Relaxed structures: monolayer PdSe2 on NbC(100)

The learned potential PET-MAD placed the sheet on the contact. DFT then relaxed the sheet and the contact's outer planes.

The sheet on a slab of the contact (C52Nb52Pd8Se16), relaxed in r2SCAN+rVV10:
128
Lattice="11.2831 0 0 0 11.6931 0 0 0 25.4617" pbc="T T F"
C 0 0 7.06
C 4.34 0.899 7.06
C 8.679 1.799 7.06
C 1.736 2.698 7.06
C 6.076 3.598 7.06
C 10.415 4.497 7.06
C 3.472 5.397 7.06
C 7.811 6.296 7.06
C 0.868 7.196 7.06
C 5.208 8.095 7.06
C 9.547 8.995 7.06
C 2.604 9.894 7.06
C 6.944 10.794 7.06
Nb 2.17 0.45 7.223
Nb 6.51 1.349 7.223
Nb 10.849 2.249 7.223
Nb 3.906 3.148 7.223
Nb 8.245 4.048 7.223
Nb 1.302 4.947 7.223
Nb 5.642 5.847 7.223
Nb 9.981 6.746 7.223
Nb 3.038 7.646 7.223
Nb 7.377 8.545 7.223
Nb 0.434 9.444 7.223
Nb 4.774 10.344 7.223
Nb 9.113 11.243 7.223
C 2.17 0.45 9.263
C 6.51 1.349 9.263
C 10.849 2.249 9.263
C 3.906 3.148 9.263
C 8.245 4.048 9.263
C 1.302 4.947 9.263
C 5.642 5.847 9.263
C 9.981 6.746 9.263
C 3.038 7.646 9.263
C 7.377 8.545 9.263
C 0.434 9.444 9.263
C 4.774 10.344 9.263
C 9.113 11.243 9.263
Nb 0 0 9.386
Nb 4.34 0.899 9.386
Nb 8.679 1.799 9.386
Nb 1.736 2.698 9.386
Nb 6.076 3.598 9.386
Nb 10.415 4.497 9.386
Nb 3.472 5.397 9.386
Nb 7.811 6.296 9.386
Nb 0.868 7.196 9.386
Nb 5.208 8.095 9.386
Nb 9.547 8.995 9.386
Nb 2.604 9.894 9.386
Nb 6.944 10.794 9.386
Nb 2.17 0.45 11.508
Nb 6.51 1.349 11.508
Nb 10.849 2.249 11.508
Nb 3.906 3.148 11.508
Nb 8.245 4.048 11.508
Nb 1.302 4.947 11.508
Nb 5.642 5.847 11.508
Nb 9.981 6.746 11.508
Nb 3.038 7.646 11.508
Nb 7.377 8.545 11.508
Nb 0.434 9.444 11.508
Nb 4.774 10.344 11.508
Nb 9.113 11.243 11.508
C 0 0 11.602
C 4.34 0.899 11.602
C 8.679 1.799 11.602
C 1.736 2.698 11.602
C 6.076 3.598 11.602
C 10.415 4.497 11.602
C 3.472 5.397 11.602
C 7.811 6.296 11.602
C 0.868 7.196 11.602
C 5.208 8.095 11.602
C 9.547 8.995 11.602
C 2.604 9.894 11.602
C 6.944 10.794 11.602
Nb 0.018 0.013 13.661
Nb 4.32 0.89 13.704
Nb 8.694 1.761 13.698
Nb 1.735 2.735 13.697
Nb 6.09 3.591 13.706
Nb 10.4 4.483 13.659
C 1.3 4.969 13.739
Nb 3.499 5.428 13.684
Nb 7.821 6.311 13.697
Nb 0.847 7.168 13.671
Nb 5.212 8.101 13.657
C 7.379 8.513 13.716
Nb 9.557 9.026 13.681
C 0.41 9.448 13.735
Nb 2.589 9.861 13.689
Nb 6.923 10.788 13.728
C 9.126 11.224 13.744
C 2.159 0.452 13.764
C 6.507 1.341 13.816
C 10.855 2.248 13.807
C 3.912 3.155 13.809
C 8.258 4.05 13.787
C 5.648 5.854 13.8
C 9.998 6.738 13.754
C 3.031 7.658 13.777
C 4.76 10.341 13.79
Se 6.963 9.889 16.307
Se 1.704 3.709 16.439
Se 1.952 9.82 16.368
Se 8.557 1.092 16.452
Se 3.359 6.611 16.529
Se 8.28 6.883 16.451
Se 6.905 3.874 16.628
Pd 9.285 9.102 16.62
Se 3.401 0.874 16.657
Pd 0.946 6.059 16.65
Pd 0.993 0.28 16.921
Pd 9.313 3.263 16.969
Se 0.248 8.289 17.16
Pd 6.52 0.296 17.425
Pd 3.789 3.11 17.533
Se 9.981 5.505 17.481
Pd 3.889 8.908 17.458
Se 10.053 11.225 17.462
Pd 6.334 6.051 17.642
Se 0.205 2.438 17.781
Se 4.447 11.111 18.315
Se 5.993 2.49 18.38
Se 4.142 5.334 18.422
Se 5.672 8.038 18.852

The sheet on a slab of the contact (C65Nb65Pd8Se16), relaxed in r2SCAN+rVV10:
154
Lattice="11.2831 0 0 0 11.6931 0 0 0 27.7022" pbc="T T F"
C 2.17 0.45 7.049
C 6.51 1.349 7.049
C 10.849 2.249 7.049
C 3.906 3.148 7.049
C 8.245 4.048 7.049
C 1.302 4.947 7.049
C 5.642 5.847 7.049
C 9.981 6.746 7.049
C 3.038 7.646 7.049
C 7.377 8.545 7.049
C 0.434 9.444 7.049
C 4.774 10.344 7.049
C 9.113 11.243 7.049
Nb 0 0 7.219
Nb 4.34 0.899 7.219
Nb 8.679 1.799 7.219
Nb 1.736 2.698 7.219
Nb 6.076 3.598 7.219
Nb 10.415 4.497 7.219
Nb 3.472 5.397 7.219
Nb 7.811 6.296 7.219
Nb 0.868 7.196 7.219
Nb 5.208 8.095 7.219
Nb 9.547 8.995 7.219
Nb 2.604 9.894 7.219
Nb 6.944 10.794 7.219
C 0 0 9.308
Nb 2.17 0.45 9.337
C 4.34 0.899 9.308
Nb 6.51 1.349 9.337
C 8.679 1.799 9.308
Nb 10.849 2.249 9.337
C 1.736 2.698 9.308
Nb 3.906 3.148 9.337
C 6.076 3.598 9.308
Nb 8.245 4.048 9.337
C 10.415 4.497 9.308
Nb 1.302 4.947 9.337
C 3.472 5.397 9.308
Nb 5.642 5.847 9.337
C 7.811 6.296 9.308
Nb 9.981 6.746 9.337
C 0.868 7.196 9.308
Nb 3.038 7.646 9.337
C 5.208 8.095 9.308
Nb 7.377 8.545 9.337
C 9.547 8.995 9.308
Nb 0.434 9.444 9.337
C 2.604 9.894 9.308
Nb 4.774 10.344 9.337
C 6.944 10.794 9.308
Nb 9.113 11.243 9.337
Nb 0 0 11.556
C 2.17 0.45 11.56
Nb 4.34 0.899 11.556
C 6.51 1.349 11.56
Nb 8.679 1.799 11.556
C 10.849 2.249 11.56
Nb 1.736 2.698 11.556
C 3.906 3.148 11.56
Nb 6.076 3.598 11.556
C 8.245 4.048 11.56
Nb 10.415 4.497 11.556
C 1.302 4.947 11.56
Nb 3.472 5.397 11.556
C 5.642 5.847 11.56
Nb 7.811 6.296 11.556
C 9.981 6.746 11.56
Nb 0.868 7.196 11.556
C 3.038 7.646 11.56
Nb 5.208 8.095 11.556
C 7.377 8.545 11.56
Nb 9.547 8.995 11.556
C 0.434 9.444 11.56
Nb 2.604 9.894 11.556
C 4.774 10.344 11.56
Nb 6.944 10.794 11.556
C 9.113 11.243 11.56
C 0 0 13.801
Nb 2.17 0.45 13.798
C 4.34 0.899 13.801
Nb 6.51 1.349 13.798
C 8.679 1.799 13.801
Nb 10.849 2.249 13.798
C 1.736 2.698 13.801
Nb 3.906 3.148 13.798
C 6.076 3.598 13.801
Nb 8.245 4.048 13.798
C 10.415 4.497 13.801
Nb 1.302 4.947 13.798
C 3.472 5.397 13.801
Nb 5.642 5.847 13.798
C 7.811 6.296 13.801
Nb 9.981 6.746 13.798
C 0.868 7.196 13.801
Nb 3.038 7.646 13.798
C 5.208 8.095 13.801
Nb 7.377 8.545 13.798
C 9.547 8.995 13.801
Nb 0.434 9.444 13.798
C 2.604 9.894 13.801
Nb 4.774 10.344 13.798
C 6.944 10.794 13.801
Nb 9.113 11.243 13.798
Nb 0.037 0.043 15.945
Nb 8.656 1.757 15.925
Nb 1.738 2.702 15.908
Nb 6.09 3.64 15.936
Nb 10.404 4.45 15.94
Nb 7.84 6.324 15.918
Nb 6.919 10.769 15.915
Nb 4.353 0.92 15.954
C 6.53 1.343 16.019
C 10.839 2.26 16.044
C 3.912 3.113 15.978
C 8.211 4.049 15.992
Nb 3.438 5.382 15.979
C 5.655 5.824 16.009
C 9.964 6.743 16.018
Nb 0.841 7.189 15.967
Nb 5.226 8.038 15.955
Nb 9.54 9.059 15.958
Nb 2.623 9.884 15.967
C 4.789 10.351 16.044
C 9.11 11.266 16.002
C 2.175 0.461 16.064
C 1.288 4.938 16.068
C 3.036 7.632 16.07
C 7.384 8.546 16.078
C 0.445 9.449 16.07
Se 9.766 4.414 18.6
Se 3.505 4.503 18.555
Se 4.812 1.488 18.683
Se 5.081 7.397 18.682
Se 9.52 10.007 18.669
Se 11.17 1.203 18.752
Se 3.437 10.173 18.847
Pd 8.762 0.662 18.902
Pd 5.819 3.703 18.885
Se 11.223 7.177 18.873
Pd 8.813 6.57 19.14
Pd 5.85 9.561 19.2
Se 8.074 2.891 19.431
Se 6.512 0.109 19.723
Pd 0.425 3.512 19.685
Se 6.59 5.834 19.681
Pd 3.056 6.599 19.676
Pd 0.32 9.409 19.765
Pd 2.864 0.654 19.868
Se 8.019 8.73 20.016
Se 0.97 5.72 20.542
Se 2.524 8.796 20.612
Se 0.672 11.627 20.661
Se 2.202 2.637 21.08
